Relaxed structures from a DFT study of a free-standing (-111) film of 6 cation layers cut from monoclinic (P21/c) Hf0.5Zr0.5O2; Hf and Zr in alternate planes, bare, doped with 2 La for Hf and 1 O vacancy per 44 Å² cell

They can include metastable forms, forms that only their symmetry keeps from distorting, and reference structures, such as a clean host or a free molecule. Many lattices were held, and may come from another functional. Learned potentials proposed many of the starting structures, and made any amorphous part.

A film (10 Hf, 2 La, 47 O and 12 Zr atoms), relaxed in r2SCAN+rVV10:
71
Lattice="6.7262 0 0 3.2387 6.5365 0 0 0 32.1" pbc="T T F"
O 8.504 4.355 6.985
O 5.561 3.505 7.427
O 0.274 0.172 7.533
O 3.407 2.311 7.838
Zr 3.539 4.447 7.847
Hf 5.395 1.558 8.146
O 7.283 6.492 8.188
Zr 2.083 0.85 8.41
Hf 7.143 4.442 8.433
O 7.344 2.303 8.923
O 5.167 5.401 9.127
O 2.364 4.51 9.474
O 5.13 1.871 10.098
O 2.376 1.137 10.489
O 6.891 4.248 10.707
Zr 7.113 2.063 11.032
O 0.2 0.004 11.126
Hf 5.384 5.622 11.258
Zr 8.853 4.993 11.452
O 4.098 4.074 11.603
Hf 3.863 2.055 11.727
O 7.336 6.413 12.02
O 1.909 2.958 12.243
O 5.795 2.142 12.596
O 5.155 6.078 13.27
O 9.097 5.265 13.659
O 3.626 1.846 13.862
Zr 7.105 6.175 14.175
O 6.917 4.131 14.259
Hf 2.133 3.258 14.431
Zr 5.611 2.583 14.598
O 0.846 1.688 14.733
Hf 3.871 6.198 14.856
O 4.103 4.008 15.165
O 5.387 0.573 15.39
O 5.807 6.269 15.765
O 1.911 3.68 16.411
O 5.863 2.872 16.803
O 3.627 5.988 17.007
Zr 3.887 3.788 17.306
O 3.685 1.741 17.424
Hf 5.624 0.857 17.579
Zr 2.372 0.195 17.766
O 7.576 5.828 17.895
Hf 7.348 3.8 18.005
O 0.859 1.612 18.325
O 5.386 4.717 18.548
O 2.572 3.877 18.871
O 5.41 1.255 19.577
O 2.619 0.482 19.993
O 7.112 3.593 20.147
Zr 7.331 1.39 20.504
O 3.719 5.877 20.64
Zr 2.394 4.318 20.843
Hf 5.637 4.999 20.764
O 4.334 3.421 20.993
Hf 4.134 1.415 21.174
O 7.629 5.764 21.389
O 2.108 2.34 21.709
O 6.072 1.505 22.111
O 5.562 5.152 22.837
O 2.589 4.576 22.999
O 3.739 1.106 23.253
Zr 7.541 5.542 23.493
Zr 2.3 2.565 23.881
La 5.703 2.053 24.403
O 7.316 3.762 24.446
La 4.062 5.469 24.626
O 1.228 1.169 24.778
O 8.675 6.341 24.965
O 3.737 3.185 25.115

A film (10 Hf, 2 La, 47 O and 12 Zr atoms), relaxed in r2SCAN+rVV10:
71
Lattice="6.7262 0 0 3.2387 6.5365 0 0 0 32" pbc="T T F"
O 8.517 4.253 7.024
O 5.572 3.412 7.471
O 0.287 0.087 7.57
O 3.418 2.233 7.91
Zr 3.55 4.363 7.888
Hf 5.404 1.467 8.186
O 7.283 6.403 8.19
Zr 2.093 0.759 8.452
Hf 7.154 4.356 8.471
O 7.356 2.213 8.972
O 5.177 5.312 9.169
O 2.364 4.467 9.507
O 5.145 1.737 10.144
O 2.389 1.03 10.537
O 6.904 4.154 10.748
Zr 7.121 1.965 11.078
O 3.458 6.449 11.226
Hf 5.397 5.52 11.307
Zr 8.867 4.89 11.498
O 4.095 3.967 11.595
Hf 3.877 1.954 11.773
O 7.351 6.307 12.085
O 1.919 2.858 12.287
O 5.796 2.101 12.633
O 5.185 5.872 13.338
O 9.11 5.131 13.719
O 3.644 1.719 13.904
Zr 7.119 6.049 14.236
O 6.94 4.018 14.436
Hf 2.148 3.123 14.482
O 0.834 1.539 14.678
Zr 5.626 2.442 14.663
Hf 3.895 6.06 14.915
O 4.119 3.864 15.239
O 5.399 0.427 15.478
O 5.82 6.303 15.821
O 1.958 3.354 16.484
O 5.834 2.637 16.863
O 3.654 5.793 17.051
Zr 3.875 3.58 17.407
Hf 5.712 0.635 17.676
O 7.57 5.617 17.864
Zr 5.606 6.516 17.865
O 3.844 1.547 18.049
Hf 7.347 3.6 18.067
O 0.869 1.504 18.379
O 5.355 4.529 18.552
O 2.565 3.663 18.944
O 5.855 0.364 19.769
O 2.287 0.143 20.017
O 6.984 3.503 20.193
Zr 0.708 1.419 20.74
La 4.082 1.583 20.787
La 9.026 4.741 20.973
Zr 5.697 4.928 21.121
O 4.249 3.699 21.379
O 7.287 6.027 21.872
O 2.046 2.329 21.973
O 4.09 6.179 22.077
O 6.12 1.912 22.155
O 5.883 4.535 23.305
O 3.998 1.476 23.425
O 8.854 4.579 23.453
Zr 7.323 6.059 23.911
Zr 5.705 2.511 24.029
Hf 2.389 2.6 23.995
Hf 3.979 5.58 24.038
O 5.927 0.295 24.635
O 2.245 0.235 24.693
O 4.023 3.612 24.854
O 7.418 2.714 24.976

A film (10 Hf, 2 La, 47 O and 12 Zr atoms), relaxed in r2SCAN+rVV10:
71
Lattice="6.7262 0 0 3.2387 6.5365 0 0 0 32.1" pbc="T T F"
O 8.498 4.362 6.977
O 5.551 3.525 7.421
O 0.265 0.204 7.529
Zr 3.528 4.478 7.843
O 3.397 2.356 7.894
Hf 5.384 1.582 8.143
O 7.256 6.52 8.12
Zr 2.072 0.874 8.412
Hf 7.131 4.474 8.422
O 7.335 2.331 8.931
O 5.159 5.427 9.124
O 2.336 4.602 9.458
O 5.128 1.836 10.103
O 2.368 1.141 10.496
O 6.882 4.267 10.704
Zr 7.099 2.077 11.037
O 0.2 0.026 11.196
Hf 5.376 5.632 11.267
O 4.07 4.077 11.535
Zr 8.845 5.002 11.451
Hf 3.86 2.065 11.73
O 7.332 6.419 12.044
O 1.9 2.971 12.243
O 5.774 2.228 12.593
O 5.168 5.965 13.298
O 9.088 5.238 13.677
O 3.626 1.826 13.86
Zr 7.101 6.154 14.192
Hf 2.13 3.226 14.431
O 6.925 4.126 14.417
O 7.537 1.642 14.615
Zr 5.607 2.547 14.631
Hf 3.867 6.169 14.876
O 4.097 3.974 15.202
O 5.376 0.538 15.45
O 5.795 6.412 15.767
O 1.948 3.404 16.437
O 5.832 2.753 16.836
O 3.634 5.918 17.007
Zr 3.857 3.695 17.364
Hf 5.669 0.741 17.676
Zr 2.36 0.146 17.788
O 7.539 5.732 17.821
O 3.797 1.671 17.904
Hf 7.363 3.694 18.009
O 0.823 1.573 18.373
O 5.366 4.673 18.536
O 2.536 3.889 18.844
O 5.786 0.437 19.829
O 2.341 0.307 19.961
O 7.016 3.463 20.12
Zr 7.414 1.422 20.72
Zr 5.602 4.906 20.731
O 4.27 3.59 21.044
La 9 4.717 21.003
La 4.065 1.363 21.271
O 2.051 2.411 21.954
O 4.209 6.108 22.005
O 6.952 5.495 22.114
O 6.119 1.861 22.309
O 2.403 4.685 23.349
O 3.878 1.199 23.657
Hf 2.396 2.702 23.947
Hf 4 5.761 24.132
Zr 7.377 5.64 24.203
O 1.083 1.219 24.349
Zr 5.83 2.082 24.282
O 4.243 3.521 24.598
O 7.269 3.572 24.611
O 5.767 0.062 25.061
O 5.698 5.702 25.123

A film (10 Hf, 2 La, 47 O and 12 Zr atoms), relaxed in r2SCAN+rVV10:
71
Lattice="6.7262 0 0 3.2387 6.5365 0 0 0 32.4" pbc="T T F"
O 8.666 4.336 7.018
O 5.721 3.492 7.465
O 0.442 0.143 7.573
O 3.572 2.28 7.849
Zr 3.702 4.426 7.876
Hf 5.557 1.537 8.18
O 7.453 6.467 8.246
Zr 2.248 0.831 8.453
Hf 7.306 4.416 8.47
O 7.502 2.279 8.952
O 5.332 5.382 9.184
O 2.539 4.464 9.505
O 5.286 1.865 10.132
O 2.534 1.13 10.526
O 7.051 4.227 10.734
Zr 7.269 2.048 11.069
O 3.609 6.517 11.159
Hf 5.55 5.61 11.302
Zr 8.999 4.984 11.47
O 4.275 4.065 11.694
Hf 4.032 2.026 11.775
O 7.474 6.395 12.046
O 2.068 2.942 12.275
O 5.969 2.077 12.636
O 5.339 6.178 13.372
O 9.21 5.257 13.607
O 3.766 1.844 13.916
O 7.042 4.106 14.216
Zr 7.26 6.135 14.287
Hf 2.289 3.262 14.43
Zr 5.716 2.613 14.645
Hf 3.914 6.192 14.779
O 1.075 1.737 15.012
O 4.279 4.096 15.084
O 5.593 0.583 15.192
O 2.119 4.197 16.252
O 6.555 6.172 16.284
O 5.552 2.736 16.781
O 3.927 6.062 16.822
Zr 3.895 3.937 17.368
La 5.389 0.489 17.653
O 3.203 2.067 17.776
La 7.356 3.64 17.915
Zr 2.195 0.321 17.964
O 7.377 1.425 18.589
O 5.397 4.848 18.649
O 2.515 4.707 18.891
O 5.309 1.077 19.884
O 2.568 0.432 20.091
O 7.133 3.556 20.351
Zr 7.21 1.366 20.718
O 4.179 3.396 20.883
Hf 5.585 4.944 20.896
Zr 2.306 4.38 21.044
O 3.694 5.926 21.09
Hf 4.018 1.358 21.382
O 7.474 5.736 21.688
O 2.099 2.284 21.88
O 5.913 1.775 22.297
O 5.374 5.006 22.924
O 2.48 4.472 23.212
O 3.789 1.056 23.491
Hf 2.326 2.513 23.949
Zr 7.221 5.414 24.011
O 1.012 0.928 24.173
Zr 5.758 1.799 24.289
Hf 4.091 5.393 24.437
O 7.216 3.35 24.518
O 4.069 3.216 24.882
O 8.872 6.372 24.973
O 5.817 5.59 25.382

A film (10 Hf, 2 La, 47 O and 12 Zr atoms), relaxed in r2SCAN+rVV10:
71
Lattice="6.7262 0 0 3.2387 6.5365 0 0 0 32.4" pbc="T T F"
O 8.588 4.338 7.023
O 5.597 3.572 7.442
O 0.348 0.243 7.537
O 4.024 0.045 7.926
Zr 3.587 4.543 7.915
Hf 5.455 1.619 8.136
O 3.483 2.461 8.168
Zr 2.15 0.909 8.433
Hf 7.185 4.544 8.435
O 7.404 2.387 8.922
O 5.246 5.486 9.187
O 9.047 4.908 9.47
O 5.266 1.647 10.11
O 2.401 1.143 10.53
O 6.942 4.251 10.714
Zr 7.189 2.07 11.033
O 4.052 4.031 11.31
Hf 5.417 5.589 11.355
O 0.32 0.02 11.512
Zr 8.866 5.03 11.499
Hf 3.99 2.06 11.686
O 7.292 6.432 12.06
O 1.93 3.001 12.315
O 5.893 2.321 12.526
O 5.209 5.268 13.482
O 3.836 2.032 13.801
O 9.024 5.13 13.778
Zr 2.287 3.118 14.445
La 7.075 6.366 14.49
O 1.313 1.349 14.633
La 5.825 2.971 14.745
Zr 3.815 6.035 15.019
O 5.664 0.72 15.612
O 3.805 3.913 15.554
O 5.599 5.72 16.132
O 7.928 3.762 16.158
O 5.623 2.857 17.205
O 3.448 1.667 17.328
O 3.435 5.896 17.3
Zr 3.801 3.79 17.61
Hf 5.493 0.834 17.734
Zr 2.207 0.178 17.94
Hf 7.185 3.834 18.113
O 7.441 5.848 18.138
O 7.433 1.608 18.46
O 5.258 4.722 18.792
O 2.368 3.757 19.006
O 5.227 1.323 19.742
O 2.441 0.5 20.125
O 6.962 3.594 20.337
Zr 7.184 1.412 20.606
O 3.483 5.895 20.676
Hf 5.46 5 20.906
Zr 2.178 4.377 21.082
O 4.143 3.442 21.197
Hf 3.953 1.392 21.328
O 7.382 5.763 21.648
O 1.974 2.308 21.874
O 5.908 1.561 22.254
O 5.166 5.451 22.876
O 2.407 4.587 23.203
O 3.703 1.167 23.444
Hf 2.239 2.599 23.916
Zr 7.113 5.549 23.965
Zr 5.664 1.887 24.227
O 7.038 3.474 24.192
O 0.943 1.103 24.469
Hf 3.986 5.519 24.473
O 3.992 3.319 24.83
O 8.755 6.463 24.945
O 5.752 5.599 25.377

A film (10 Hf, 2 La, 47 O and 12 Zr atoms), relaxed in r2SCAN+rVV10:
71
Lattice="6.7262 0 0 3.2387 6.5365 0 0 0 32.5" pbc="T T F"
O 8.571 4.29 7.008
O 0.335 0.145 7.55
O 5.612 3.473 7.452
Zr 3.588 4.432 7.891
O 3.468 2.323 7.988
O 7.308 6.47 8.09
Hf 5.456 1.528 8.166
Zr 2.139 0.823 8.429
Hf 7.2 4.423 8.446
O 7.406 2.278 8.945
O 5.233 5.376 9.162
O 2.37 4.618 9.491
O 5.226 1.726 10.132
O 2.413 1.08 10.514
O 6.939 4.166 10.742
Zr 7.178 1.999 11.073
Hf 5.435 5.546 11.279
O 3.51 6.48 11.308
O 4.112 3.973 11.47
Zr 8.877 4.918 11.517
Hf 3.939 1.98 11.724
O 7.334 6.353 12.036
O 1.946 2.861 12.33
O 5.9 2.122 12.666
O 5.129 5.625 13.36
O 9.135 5.113 13.713
O 3.764 1.957 13.815
O 7.071 3.811 14.458
La 7.085 6.155 14.477
Hf 2.223 3.093 14.588
Zr 5.538 2.664 14.652
Zr 3.841 6.057 14.818
O 1.733 1.195 15.182
O 5.735 0.773 15.333
O 4.062 3.957 15.366
O 1.948 3.692 16.61
O 5.8 3.019 16.965
O 4.036 5.95 16.953
O 7.036 5.788 17.151
Zr 3.855 3.855 17.544
La 5.619 0.687 17.771
O 3.557 1.87 17.855
Zr 2.296 0.31 18.095
Hf 7.271 3.887 18.12
O 0.892 1.782 18.638
O 5.382 4.818 18.866
O 2.398 4.616 18.965
O 5.416 1.203 20.003
O 2.608 0.512 20.206
O 7.143 3.682 20.356
Zr 7.302 1.499 20.766
O 4.201 3.482 21.033
Hf 5.601 5.031 21.004
Zr 2.321 4.479 21.137
O 3.704 6.014 21.051
Hf 4.088 1.455 21.473
O 7.51 5.814 21.79
O 2.122 2.397 21.971
O 5.995 1.873 22.39
O 5.377 5.184 23.028
O 2.532 4.598 23.309
O 3.839 1.183 23.567
Hf 2.374 2.636 24.039
Zr 7.257 5.541 24.108
O 1.065 1.061 24.333
Zr 5.81 1.921 24.376
O 7.252 3.481 24.575
Hf 4.127 5.515 24.562
O 4.112 3.334 24.98
O 8.906 6.494 25.067
O 5.867 5.697 25.492
